Relaxed point defects in Ba2TiHfO6 (Fm-3m)

Each is one defect in a periodic cell, named by the atoms that it adds and removes. Nearby atoms may have rearranged, and its site needn't be the most stable one. Unless it was free, the lattice is the bulk crystal's, which may come from another functional.

Hf in place of one O atom (Ba12Hf7O35Ti6, charge +4), loosely relaxed in r2SCAN:
60
Lattice="8.1642 4.0821 -4.0821 4.0821 -8.1642 -4.0821 -4.0821 -4.0821 -8.1642" pbc="T T T"
Ti 7.98 -7.955 -16.088
Ba 6.061 -5.999 -14.249
O 2.142 -8.177 -12.283
Ti 4.097 -8.152 -12.3
O 6.074 -3.798 -12.29
O 6.064 -8.145 -12.186
O 4.091 -6.154 -12.249
O 8.088 -5.967 -12.203
Hf 4.013 -4.156 -12.18
Ti 8.168 -4.099 -12.24
O 4.052 -2.008 -11.863
O 8.114 -3.994 -10.257
Ba 2.059 -10.178 -10.162
O 0.031 -8.158 -10.194
O 4.041 -8.118 -10.236
Ba 1.993 -6.133 -10.208
Ba 6.127 -6.099 -10.195
O -0.123 -4.094 -10.22
O 3.994 0.182 -10.159
O 4.088 -4.176 -10.097
Ba 2.027 -2.038 -10.143
Ba 6.129 -2.083 -9.835
Hf -2.408 -5.712 -8.581
Hf 4.103 -8.157 -8.297
O 8.182 -6.146 -8.158
O -0.349 -6.014 -8.233
O 2.083 -4.124 -8.155
O 10.227 -4.066 -8.232
Ti 8.1 -0.019 -8.174
O 6.156 0.052 -8.152
O 1.97 -8.083 -8.095
Ti 4.129 -4.16 -8.137
O 6.082 -4.107 -8.114
Hf 8.162 -4.085 -8.149
Hf 0.136 -3.996 -8.127
O -0.03 -1.986 -8.136
O 4.067 -2.037 -8.144
O 8.141 -1.977 -8.101
Hf 4.047 0.029 -8.097
O 4.085 -6.115 -8.05
Ba 6.166 -6.165 -6.163
O 4.114 -4.096 -6.201
Ba 2.093 -2.029 -6.226
O 8.171 0.099 -6.152
Ba 1.992 -6.089 -6.123
O -0.031 -4.093 -6.072
O 8.218 -4.08 -6.066
Ba 6.131 -2.019 -6.116
O 4.128 0.089 -6.058
Ba 6.177 2.072 -6.118
O 4.185 -6.179 -4.152
O 2.047 -4.207 -4.229
Hf 4.214 -4.12 -4.176
O 4.23 -2.002 -4.231
O 2.087 0.021 -4.18
O -0.021 -2.057 -4.139
Ti 4.128 0.089 -4.119
O 6.066 0.063 -4.029
Ba 2.226 -2.236 -2.881
O 0.568 -0.404 -1.608

Hf in place of one O atom (Ba12Hf7O35Ti6, charge +6), loosely relaxed in r2SCAN:
60
Lattice="8.1642 4.0821 -4.0821 4.0821 -8.1642 -4.0821 -4.0821 -4.0821 -8.1642" pbc="T T T"
Ba 6.023 -5.977 -14.261
O 6.118 -8.16 -12.372
Ti 4.106 -8.156 -12.349
O 2.104 -8.142 -12.274
O 4.109 -6.205 -12.265
O 8.09 -6.018 -12.33
Ti 8.209 -4.155 -12.259
O 3.765 -2.144 -12.297
Hf 3.944 -4.203 -12.22
O 5.983 -3.695 -12.23
Hf 5.631 -1.652 -12.143
O 4.763 -0.277 -10.734
O 4.098 -8.143 -10.282
O 8.124 -4.06 -10.281
O -0.018 -4.045 -10.262
Ba 2.085 -10.148 -10.17
Ba 2.01 -6.145 -10.224
Ba 6.129 -6.103 -10.23
Ba 2.095 -2.057 -10.194
O -0.011 -8.09 -10.134
O 4.07 -4.139 -10.121
Ba 6.289 -2.174 -9.589
Hf 4.117 -8.138 -8.369
O 8.213 -6.171 -8.178
O -0.506 -5.862 -8.177
O 2.104 -4.105 -8.164
O 10.206 -4.014 -8.212
Hf 0.203 -3.941 -8.171
O 4.088 -2.057 -8.166
O -0.081 -1.974 -8.175
O 6.149 0.058 -8.157
O 1.947 -8.074 -8.114
O 4.041 -6.11 -8.06
Ti 4.113 -4.172 -8.149
O 6.079 -4.176 -8.09
Hf 8.165 -4.148 -8.134
O 8.196 -2.006 -8.083
Ti 8.153 0.04 -8.126
Hf 4.084 -0.02 -8.033
Ba 6.166 -6.079 -6.167
O 4.077 -4.093 -6.186
Ba 2.083 -2.016 -6.171
O 8.156 -0.004 -6.192
Ba 6.101 2.007 -6.156
Ba 1.917 -6.017 -6.14
O 8.197 -4.106 -6.089
O -0.078 -4.042 -6.125
Ba 6.11 -2.039 -6.085
O 4.061 0.063 -6.109
O 1.977 -4.094 -4.186
Hf 4.158 -4.019 -4.162
O 4.091 -1.98 -4.182
O 6.002 -0.082 -4.078
O 2.052 0.041 -4.11
Ti 3.813 -7.84 -4.033
O 4.059 -6.088 -4.04
O -0.036 -2.013 -4.034
Ti 4.097 0.059 -4.036
Ba 2.187 -2.16 -2.574
O 0.985 -0.204 -1.21

Hf in place of one O atom (Ba12Hf7O35Ti6, charge +5, atomic moments summing to 0.6 μB), loosely relaxed in r2SCAN:
60
Lattice="8.1642 4.0821 -4.0821 4.0821 -8.1642 -4.0821 -4.0821 -4.0821 -8.1642" pbc="T T T"
Ba 6.045 -6.023 -14.294
Ti 4.081 -8.161 -12.363
O 6.084 -8.133 -12.376
O 2.068 -8.146 -12.289
O 4.085 -6.137 -12.284
O 8.08 -6.024 -12.349
Hf 3.982 -4.144 -12.283
O 6.05 -3.755 -12.202
Hf 5.816 -1.682 -11.863
O 4.552 -0.432 -10.543
O 4.063 -8.139 -10.323
Ba 1.978 -6.11 -10.262
O 0.053 -4.07 -10.337
O 8.129 -4.083 -10.257
Ba 2.026 -10.224 -10.238
O -0.069 -8.107 -10.181
Ba 6.099 -6.071 -10.243
O 4.068 -4.003 -10.191
Ba 2.101 -2.052 -10.218
Ba 6.211 -2.232 -9.371
O -2.134 -4.052 -8.634
Hf 4.046 -8.136 -8.407
Ti 0.007 -8.191 -8.196
O 1.921 -8.082 -8.172
O 8.18 -6.18 -8.184
O 3.989 -6.089 -8.15
O -0.307 -6.045 -8.174
O 2.047 -4.101 -8.195
O 10.233 -4.09 -8.178
Hf 0.058 -3.963 -8.243
O -0.018 -1.954 -8.208
Ti 3.999 -4.169 -8.119
O 6.062 -4.214 -8.052
Hf 8.184 -4.176 -8.143
O 4.023 -2.069 -8.089
O 8.239 -2.007 -8.077
Hf 4.044 -0.007 -8.085
O 6.132 0.036 -8.119
Ti 8.145 0.032 -8.14
Ba 6.119 -6.071 -6.19
Ba 1.866 -6.037 -6.168
O -0.184 -4.104 -6.173
O 4.018 -4.114 -6.201
Ba 2.027 -2.028 -6.182
O 8.178 -0.007 -6.229
Ba 6.058 2.019 -6.207
O 8.171 -4.091 -6.093
O 4.009 0.068 -6.126
Ba 6.082 -2.039 -6.034
O 8.154 2.133 -4.5
O 1.949 -4.045 -4.202
O 4.072 -1.971 -4.18
O 6.047 0.037 -4.157
Ti 3.879 -7.952 -4.103
O 4.031 -6.132 -4.111
Hf 4.09 -4.041 -4.137
O -0.072 -2.016 -4.087
O 1.995 0.054 -4.08
Ti 4.077 0.051 -4.083
Ba 2.082 -2.076 -2.49

Hf in place of one Ba atom (Ba11Hf7O36Ti6, charge +2), loosely relaxed in r2SCAN:
60
Lattice="8.1642 4.0821 -4.0821 4.0821 -8.1642 -4.0821 -4.0821 -4.0821 -8.1642" pbc="T T T"
Ba 6.165 -6.17 -14.275
O 8.447 -6.141 -12.538
O 2.081 -8.14 -12.267
O 6.105 -8.11 -12.28
O 4.107 -2.028 -12.273
Ti 4.027 -8.191 -12.214
O 4.077 -6.173 -12.215
O 6.219 -4.164 -12.24
Hf 4.074 -4.11 -12.205
O 4.079 -8.286 -10.29
O 8.24 -4.167 -10.335
O 0.005 -4.107 -10.266
O 4.186 -0.023 -10.278
O -0.09 -8.068 -10.197
Ba 2.024 -6.126 -10.197
Ba 6.115 -6.134 -10.188
O 4.063 -4.066 -10.164
Ba 2.032 -2.044 -10.22
Ba 6.108 -2.044 -10.235
O 2.054 -8.435 -8.454
O -2.11 -4.118 -8.304
O 0.031 -1.957 -8.31
O 8.125 -1.95 -8.306
Ti -0.033 -8.116 -8.199
O 8.151 -6.167 -8.155
O 4.034 -6.087 -8.218
O 6.063 -4.083 -8.214
Hf 8.161 -4.122 -8.154
Hf -0.042 -3.998 -8.173
O 4.11 -2.079 -8.167
O 6.16 0.174 -8.193
Hf 4.13 -8.104 -8.149
O 0.042 -6.178 -8.102
O 2.042 -4.061 -8.092
Ti 4.074 -4.07 -8.139
O 10.238 -4.072 -8.146
Ti -4.02 -4.045 -8.121
Ti 8.253 -0.099 -8.08
Hf 4.021 -0.044 -8.138
O 4.106 -4.101 -6.188
O 8.194 -0.046 -6.213
O 4.005 -8.139 -6.131
Ba 2.087 -6.149 -6.126
Ba 6.129 -6.116 -6.123
O 8.14 -4.009 -6.129
O -0.408 -3.671 -6.113
Ba 6.119 -2.064 -6.106
Ba 2.044 -2.037 -6.126
O 4.087 0.049 -6.104
Ba 6.139 2.049 -5.966
Hf -1.854 -2.233 -5.241
O 1.939 -4.061 -4.208
O 4.063 -6.167 -4.081
Hf 4.131 -4.115 -4.051
O -0.181 -2.074 -4.107
O 4.084 -1.99 -4.132
O 2.074 -0.038 -4.1
Ti 4.087 -0.041 -4.07
O 6.085 -0.016 -4.103
Ba 2.033 -2.02 -2.047

Ti in place of one O atom (Ba12Hf6O35Ti7, charge +2, atomic moments summing to 1.7 μB), loosely relaxed in r2SCAN:
60
Lattice="8.1642 4.0821 -4.0821 4.0821 -8.1642 -4.0821 -4.0821 -4.0821 -8.1642" pbc="T T T"
Ti 8.027 -7.989 -16.131
Ba 6.075 -6.055 -14.257
O 2.139 -8.169 -12.263
Ti 4.105 -8.144 -12.264
O 6.127 -3.943 -12.302
O 6.068 -8.156 -12.188
O 4.095 -6.159 -12.237
O 8.107 -5.989 -12.199
Hf 4.069 -4.105 -12.222
Ti 8.107 -4.086 -12.235
O 4.027 -2.014 -11.965
O -0.039 -4.063 -10.251
O 8.103 -3.995 -10.26
O 0.05 -8.157 -10.178
O 4.063 -8.136 -10.202
Ba 2.043 -6.128 -10.197
Ba 6.119 -6.126 -10.182
Ba 2.039 -2.035 -10.169
O 4.009 0.157 -10.155
Ba 2.061 -10.159 -10.145
O 4.104 -4.153 -10.112
Ba 6.135 -2.074 -9.929
Ti -2.473 -5.48 -8.597
Hf 4.106 -8.165 -8.197
O 8.167 -6.152 -8.173
O -0.397 -6.008 -8.243
O 2.083 -4.139 -8.155
O 10.19 -4.076 -8.232
O 6.156 0.034 -8.157
Ti 8.122 -0.017 -8.187
O 1.993 -8.074 -8.074
O 4.105 -6.111 -8.059
Ti 4.13 -4.12 -8.148
O 6.07 -4.097 -8.123
Hf 8.166 -4.086 -8.148
Hf 0.101 -4.019 -8.143
O 4.067 -2.063 -8.148
O -0.019 -1.984 -8.132
O 8.136 -1.985 -8.118
Hf 4.064 0.034 -8.103
O 4.105 -4.085 -6.189
Ba 2.078 -2.025 -6.185
O 8.171 0.057 -6.171
Ba 6.161 -6.156 -6.15
Ba 2.012 -6.101 -6.123
O -0.02 -4.095 -6.078
O 8.204 -4.082 -6.058
Ba 6.143 -2.01 -6.101
O 4.126 0.062 -6.062
Ba 6.173 2.075 -6.105
O 2.028 -4.181 -4.198
Hf 4.2 -4.109 -4.161
O 4.203 -1.996 -4.191
O 2.111 -0.009 -4.153
O 4.155 -6.139 -4.121
O -0.009 -2.089 -4.137
O 6.091 0.046 -4.057
Ti 4.131 0.061 -4.101
Ba 2.216 -2.265 -2.711
O 0.417 -0.293 -1.777

Ti in place of one O atom (Ba12Hf6O35Ti7, charge +4), loosely relaxed in r2SCAN:
60
Lattice="8.1642 4.0821 -4.0821 4.0821 -8.1642 -4.0821 -4.0821 -4.0821 -8.1642" pbc="T T T"
Ti 7.993 -7.985 -16.091
Ba 6.068 -6.016 -14.26
O 2.133 -8.168 -12.282
Ti 4.089 -8.157 -12.323
O 4.09 -6.166 -12.256
O 6.074 -3.84 -12.274
O 6.061 -8.161 -12.206
O 8.089 -5.972 -12.206
Hf 4.034 -4.16 -12.193
Ti 8.151 -4.123 -12.247
O 4.028 -2.027 -11.895
O -0.041 -4.047 -10.266
O 8.12 -3.974 -10.27
O 0.038 -8.151 -10.172
O 4.047 -8.129 -10.249
Ba 2.014 -6.133 -10.229
Ba 6.13 -6.108 -10.2
Ba 2.029 -2.042 -10.155
O 4.04 0.16 -10.156
Ba 2.062 -10.17 -10.148
O 4.077 -4.182 -10.104
Ba 6.144 -2.056 -9.872
Ti -2.48 -5.741 -8.511
Hf 4.11 -8.154 -8.326
O -0.522 -5.928 -8.276
O 8.187 -6.136 -8.19
O 2.07 -4.145 -8.158
Ti 4.14 -4.148 -8.151
Hf 8.166 -4.075 -8.169
O 10.238 -4.063 -8.233
Hf 0.141 -3.996 -8.15
O -0.069 -1.993 -8.156
O 1.964 -8.064 -8.1
O 4.087 -6.117 -8.055
O 6.08 -4.103 -8.132
O 4.063 -2.062 -8.144
O 8.149 -1.974 -8.116
Hf 4.05 0.003 -8.097
Ti 8.123 -0.001 -8.148
O 6.161 0.054 -8.146
Ba 6.168 -6.15 -6.18
O 4.108 -4.108 -6.2
Ba 2.079 -2.04 -6.19
O 8.175 0.075 -6.171
Ba 1.999 -6.074 -6.112
O -0.046 -4.08 -6.1
O 8.21 -4.082 -6.08
Ba 6.129 -2.016 -6.118
O 4.116 0.081 -6.067
Ba 6.178 2.06 -6.122
O 2.038 -4.169 -4.197
Hf 4.195 -4.112 -4.174
O 4.206 -2.007 -4.22
O 2.08 0.024 -4.157
O 4.194 -6.188 -4.127
O -0.014 -2.046 -4.101
Ti 4.143 0.091 -4.112
O 6.075 0.053 -4.068
Ba 2.258 -2.192 -2.727
O 0.676 -0.39 -1.475

Ti in place of one O atom (Ba12Hf6O35Ti7, charge +6), loosely relaxed in r2SCAN:
60
Lattice="8.1642 4.0821 -4.0821 4.0821 -8.1642 -4.0821 -4.0821 -4.0821 -8.1642" pbc="T T T"
Ti 8.037 -8.049 -16.077
Ba 6.053 -6.034 -14.293
Ti 4.068 -8.135 -12.379
O 2.078 -8.162 -12.322
O 6.035 -8.123 -12.272
O 4.056 -6.137 -12.299
O 8.115 -6.028 -12.254
Hf 3.926 -4.162 -12.254
O 6.081 -3.871 -12.306
O 4.195 -1.948 -12.315
O 4.028 -8.13 -10.349
Ba 1.961 -6.105 -10.27
O -0.045 -4.083 -10.297
O 8.102 -4.027 -10.307
Ba 2.047 -10.196 -10.237
O -0.018 -8.159 -10.18
Ba 6.084 -6.053 -10.229
O 4.064 -4.053 -10.188
Ba 2.019 -2.04 -10.198
O 4.045 0.052 -10.222
Ba 6.051 -2.047 -9.683
Hf 4.056 -8.118 -8.465
O -2.162 -4.218 -8.305
O 10.307 -4.106 -8.294
Ti 0.114 -8.271 -8.185
Ti -2.074 -6.113 -8.206
O -0.233 -6.097 -8.218
O 8.156 -6.146 -8.191
O 2.044 -4.099 -8.204
Hf 8.154 -4.086 -8.204
Hf 0.054 -3.94 -8.2
O -0.041 -1.963 -8.225
O 8.151 -1.975 -8.156
O 6.115 0.043 -8.158
Ti 8.118 0.001 -8.158
O 1.98 -8.116 -8.127
O 4.026 -6.09 -8.126
Ti 4.023 -4.148 -8.142
O 6.073 -4.091 -8.148
O 4.025 -2.05 -8.136
Hf 3.988 0.018 -8.06
Ba 6.138 -6.077 -6.194
O 4.046 -4.11 -6.217
Ba 2.043 -2.044 -6.207
O 8.151 0.051 -6.203
Ba 6.106 2.003 -6.16
Ba 1.94 -6.052 -6.147
O -0.09 -4.065 -6.132
O 8.194 -4.066 -6.128
Ba 6.057 -2.036 -6.105
O 4.023 0.073 -6.062
O 4.098 -6.245 -4.207
O 1.971 -4.096 -4.166
Hf 4.125 -4.102 -4.154
O 4.067 -2.019 -4.174
O -0.054 -1.989 -4.076
O 1.996 0.056 -4.082
Ti 4.067 0.105 -4.097
O 6.025 0.055 -4.106
Ba 2.088 -2.068 -2.634

Ti in place of one O atom (Ba12Hf6O35Ti7, charge +3, atomic moments summing to 0.9 μB), loosely relaxed in r2SCAN:
60
Lattice="8.1642 4.0821 -4.0821 4.0821 -8.1642 -4.0821 -4.0821 -4.0821 -8.1642" pbc="T T T"
Ti 7.999 -8.007 -16.105
Ba 6.079 -6.031 -14.264
O 2.136 -8.165 -12.279
Ti 4.095 -8.149 -12.301
O 6.094 -3.839 -12.298
O 6.063 -8.158 -12.197
O 4.1 -6.155 -12.246
O 8.081 -5.97 -12.204
Hf 4.059 -4.114 -12.212
Ti 8.137 -4.082 -12.245
O 4.014 -2.014 -11.913
O -0.052 -4.058 -10.257
O 8.11 -3.986 -10.263
Ba 2.059 -10.169 -10.155
O 0.051 -8.168 -10.186
O 4.053 -8.131 -10.225
Ba 2.024 -6.128 -10.218
Ba 6.127 -6.109 -10.192
Ba 2.026 -2.047 -10.152
O 4.038 0.162 -10.152
O 4.091 -4.171 -10.105
Ba 6.139 -2.075 -9.901
Ti -2.476 -5.572 -8.556
Hf 4.116 -8.163 -8.279
O -0.397 -6.007 -8.263
O 8.174 -6.145 -8.179
O 2.076 -4.146 -8.155
Ti 4.132 -4.136 -8.15
Hf 8.165 -4.082 -8.159
O 10.205 -4.075 -8.24
O 6.155 0.047 -8.152
Ti 8.121 -0.01 -8.168
O 1.979 -8.072 -8.085
O 4.1 -6.119 -8.055
O 6.077 -4.095 -8.129
Hf 0.112 -4.027 -8.146
O 4.066 -2.058 -8.148
O -0.047 -1.994 -8.143
O 8.138 -1.979 -8.116
Hf 4.054 0.022 -8.099
Ba 6.165 -6.153 -6.163
O 4.106 -4.097 -6.198
Ba 2.078 -2.043 -6.19
O 8.164 0.066 -6.167
Ba 2.008 -6.086 -6.118
O -0.035 -4.094 -6.08
O 8.208 -4.079 -6.068
Ba 6.13 -2.013 -6.11
O 4.121 0.076 -6.065
Ba 6.173 2.071 -6.12
O 2.032 -4.17 -4.194
Hf 4.196 -4.12 -4.168
O 4.198 -2.005 -4.204
O 2.093 0.002 -4.155
O 4.166 -6.167 -4.135
O -0.011 -2.065 -4.109
O 6.078 0.046 -4.06
Ti 4.138 0.075 -4.108
Ba 2.246 -2.241 -2.691
O 0.572 -0.345 -1.614

Ti in place of one O atom (Ba12Hf6O35Ti7, charge +5, atomic moments summing to 0.9 μB), loosely relaxed in r2SCAN:
60
Lattice="8.1642 4.0821 -4.0821 4.0821 -8.1642 -4.0821 -4.0821 -4.0821 -8.1642" pbc="T T T"
Ti 8.057 -8.071 -16.077
Ba 6.056 -6.026 -14.294
Ti 4.062 -8.139 -12.384
O 2.077 -8.174 -12.329
O 6.032 -8.117 -12.262
O 4.045 -6.137 -12.308
O 8.114 -6.026 -12.255
Hf 3.959 -4.146 -12.255
O 6.092 -3.929 -12.286
O 4.162 -1.943 -12.338
O 4.009 -8.113 -10.362
Ba 1.939 -6.093 -10.271
O -0.04 -4.064 -10.309
O 8.12 -4.04 -10.29
Ba 2.042 -10.211 -10.23
O -0.004 -8.18 -10.193
Ba 6.089 -6.04 -10.233
O 4.05 -4.063 -10.177
Ba 2.029 -2.048 -10.193
O 4.04 0.052 -10.216
Ba 6.056 -2.05 -9.617
Hf 4.042 -8.107 -8.476
O -2.159 -4.178 -8.3
O 10.308 -4.102 -8.286
Ti 0.089 -8.252 -8.186
Ti -2.063 -6.118 -8.211
O -0.17 -6.108 -8.221
O 8.172 -6.145 -8.19
O 2.039 -4.096 -8.198
Hf 8.165 -4.095 -8.199
Hf 0.033 -3.969 -8.197
O -0.032 -1.968 -8.217
Ti 8.117 -0.006 -8.161
O 1.974 -8.112 -8.129
O 4.008 -6.089 -8.118
Ti 4.017 -4.147 -8.139
O 6.075 -4.125 -8.127
O 3.99 -2.048 -8.112
O 8.167 -1.977 -8.136
Hf 3.987 0.027 -8.059
O 6.117 0.06 -8.135
Ba 6.138 -6.085 -6.192
O 4.04 -4.108 -6.217
Ba 2.031 -2.05 -6.205
O 8.147 0.055 -6.211
Ba 6.105 2.013 -6.163
Ba 1.929 -6.052 -6.144
O -0.086 -4.062 -6.121
O 8.202 -4.076 -6.126
Ba 6.068 -2.042 -6.102
O 4.028 0.077 -6.063
O 4.095 -6.247 -4.208
O 1.972 -4.11 -4.178
Hf 4.114 -4.1 -4.15
O 4.107 -2.011 -4.189
O -0.079 -1.978 -4.105
O 1.987 0.09 -4.117
Ti 4.087 0.099 -4.102
O 6.036 0.06 -4.112
Ba 2.066 -2.043 -2.71

Ti in place of one Ba atom (Ba11Hf6O36Ti7, charge +1, atomic moments summing to 0.9 μB), loosely relaxed in r2SCAN:
60
Lattice="8.1642 4.0821 -4.0821 4.0821 -8.1642 -4.0821 -4.0821 -4.0821 -8.1642" pbc="T T T"
Ba 5.936 -6.122 -14.288
O 8.313 -6.109 -12.433
O 2.103 -8.12 -12.29
O 6.098 -8.138 -12.271
Hf 4.055 -4.107 -12.251
O 6.195 -4.099 -12.273
Ti 3.989 -8.206 -12.204
O 4.061 -6.148 -12.243
O 4.074 -1.966 -12.199
O 4.098 -8.134 -10.263
O 8.156 -4.128 -10.28
Ti 0.876 -10.21 -10.199
O 0.146 -8.353 -10.187
Ba 2.022 -6.128 -10.204
Ba 6.089 -6.133 -10.208
O -0.011 -4.07 -10.247
O 4.07 -4.082 -10.157
Ba 2.007 -2.038 -10.193
Ba 6.102 -2.018 -10.183
O 4.231 0.188 -10.219
Hf 4.022 -8.203 -8.23
O -0.011 -6.192 -8.193
O 8.152 -6.171 -8.163
O 4.072 -6.081 -8.175
O -2.092 -4.131 -8.201
O 2.072 -4.09 -8.164
Ti 4.055 -4.128 -8.204
O 6.068 -4.089 -8.177
O 4.068 -2.081 -8.192
O 0.017 -1.983 -8.194
O 8.149 -2.016 -8.18
Ti -0.005 -8.079 -8.089
O 1.989 -8.124 -8.113
Hf 8.137 -4.077 -8.139
O 10.277 -4.056 -8.147
Hf -0.06 -4.016 -8.124
Hf 4.034 -0.063 -8.101
O 6.183 -0.038 -8.126
O 4.073 -4.114 -6.165
O 4.071 -8.136 -6.054
Ba 2.024 -6.098 -6.111
Ba 6.103 -6.124 -6.117
O 0.021 -4.124 -6.071
O 8.142 -4.085 -6.097
Ba 1.979 -2.041 -6.125
Ba 6.104 -2.036 -6.127
O 4.066 0.029 -6.082
O 8.149 0.017 -6.147
Ba 6.102 2.018 -6.146
O 2.026 -4.102 -4.062
Ti -0.092 -4.035 -4.129
Hf 4.051 -4.024 -4.141
O 2.071 0 -4.074
O 6.067 0.014 -4.074
O 0.019 -2.093 -4.043
O 4.072 -1.999 -4.05
Ti 4.055 0.04 -4.035
O 4.23 -6.142 -3.893
Ba 2.022 -2.053 -2.065
Ti -0.004 -0.075 -0.085

One O vacancy (Ba26Hf13O77Ti13, charge +2), relaxed in r2SCAN:
129
Lattice="12.2463 0 -4.0821 4.0821 -12.2463 0 0 4.0821 -12.2463" pbc="T T T"
Ba 10.207 -6.083 -14.303
Ba 14.269 -6.079 -14.269
O 12.242 -4.081 -14.336
Ba 10.203 -2.038 -14.29
O 8.163 0.001 -14.329
Ba 10.189 1.997 -14.267
O 12.256 -8.164 -14.243
O 12.243 0.004 -14.24
O 10.288 -8.164 -12.251
Ti 12.349 -8.163 -12.252
O 14.264 -8.165 -12.291
O 12.262 -6.174 -12.251
Hf 4.088 -4.083 -12.251
O 12.24 1.997 -12.255
Hf 8.381 -8.165 -12.247
O 4.18 -6.225 -12.248
O 8.058 -6.132 -12.248
O 6.166 -4.069 -12.25
Ti 8.148 -4.065 -12.246
O 10.141 -4.119 -12.248
Hf 12.237 -4.081 -12.243
O 14.326 -4.082 -12.249
O 8.154 -2.094 -12.244
O 4.081 -1.998 -12.247
O 12.232 -1.996 -12.245
O 2.089 -0.013 -12.245
Ti 4.068 -0.017 -12.245
O 6.064 0.035 -12.24
Hf 8.16 0.002 -12.238
O 10.246 -0.002 -12.243
Ti 12.238 -0.006 -12.241
O 3.981 2.046 -12.247
O 8.18 2.09 -12.248
O 4.19 -8.163 -10.315
O 12.273 -8.163 -10.27
O 8.164 -4.086 -10.255
O 8.056 -8.166 -10.217
Ba 6.134 -6.07 -10.162
Ba 10.222 -6.094 -10.184
Ba 14.3 -6.112 -10.201
O 4.076 -4.086 -10.167
O 12.239 -4.08 -10.159
Ba 2.037 -2.049 -10.203
Ba 6.117 -2.036 -10.2
Ba 10.202 -2.039 -10.201
O 4.082 0.001 -10.248
O 12.24 0.001 -10.235
Ba 2.055 1.986 -10.158
Ba 6.141 2.013 -10.179
Ba 10.219 2.032 -10.197
O 8.168 -0.001 -10.149
O 12.243 -10.249 -8.165
Hf 4.118 -8.164 -8.169
O 6.172 -8.164 -8.156
Ti 8.159 -8.162 -8.158
O 10.146 -8.164 -8.216
Hf 12.243 -8.158 -8.179
O 14.331 -8.164 -8.17
O 8.166 -6.172 -8.174
O 4.076 -6.082 -8.177
O 12.241 -6.074 -8.169
Ti 4.073 -4.08 -8.164
O 6.075 -4.087 -8.171
Hf 8.162 -4.081 -8.164
O 10.248 -4.08 -8.163
Ti 12.243 -4.08 -8.163
O 4.079 -2.09 -8.163
O 12.242 -2.083 -8.153
O 8.165 -1.994 -8.159
O 1.991 0.001 -8.161
Hf 4.082 -0.008 -8.159
O 6.168 -0.001 -8.157
Ti 8.159 -0.004 -8.152
Hf 12.244 0 -8.159
O 4.083 2.086 -8.168
O 10.167 0.002 -8.117
Ba 14.252 -10.171 -6.154
O 8.17 -8.161 -6.186
O 4.081 -4.084 -6.172
O 12.243 -4.075 -6.166
O 8.144 0.002 -6.153
Ba 6.116 -10.205 -6.123
Ba 10.192 -10.195 -6.135
O 4.079 -8.165 -6.096
O 12.237 -8.163 -6.088
Ba 6.123 -6.118 -6.119
Ba 10.209 -6.118 -6.124
Ba 14.284 -6.13 -6.128
O 8.166 -4.078 -6.077
Ba 6.108 -2.052 -6.13
Ba 10.175 -2.072 -6.15
Ba 2.029 -2.047 -6.13
O 4.078 -0.001 -6.062
O 12.352 0.002 -6.014
O 4.079 -10.159 -4.075
O 8.161 -10.25 -4.08
O 12.236 -10.163 -4.081
Ti 4.075 -8.158 -4.089
O 6.079 -8.162 -4.088
Hf 8.166 -8.155 -4.089
O 10.254 -8.163 -4.088
Ti 12.241 -8.162 -4.089
O 14.25 -8.197 -4.089
O 4.082 -6.171 -4.086
O 12.254 -6.161 -4.085
O 8.176 -6.07 -4.087
O 1.995 -4.079 -4.078
Hf 4.085 -4.086 -4.088
O 6.172 -4.079 -4.082
Ti 8.164 -4.081 -4.086
Hf 12.255 -4.084 -4.082
O 10.173 -4.045 -4.08
O 8.155 -2.078 -4.078
O 4.078 -1.993 -4.075
O 12.349 -1.935 -4.082
O 2.082 0.001 -4.092
Ti 4.036 0 -4.092
Hf 8.065 0.001 -4.075
O 10.21 0.001 -4.083
Ti 12.006 0.001 -4.084
O 6.044 0.002 -4.034
Ba 6.129 -10.148 -2.091
O 4.078 -8.167 -2.09
Ba 2.047 -2.094 -2.087
Ba 6.128 -2.079 -2.055
O 8.165 -8.164 -2
Ba 6.121 -6.118 -2.046
O 4.085 -4.082 -1.992
O 3.965 0 -2.031
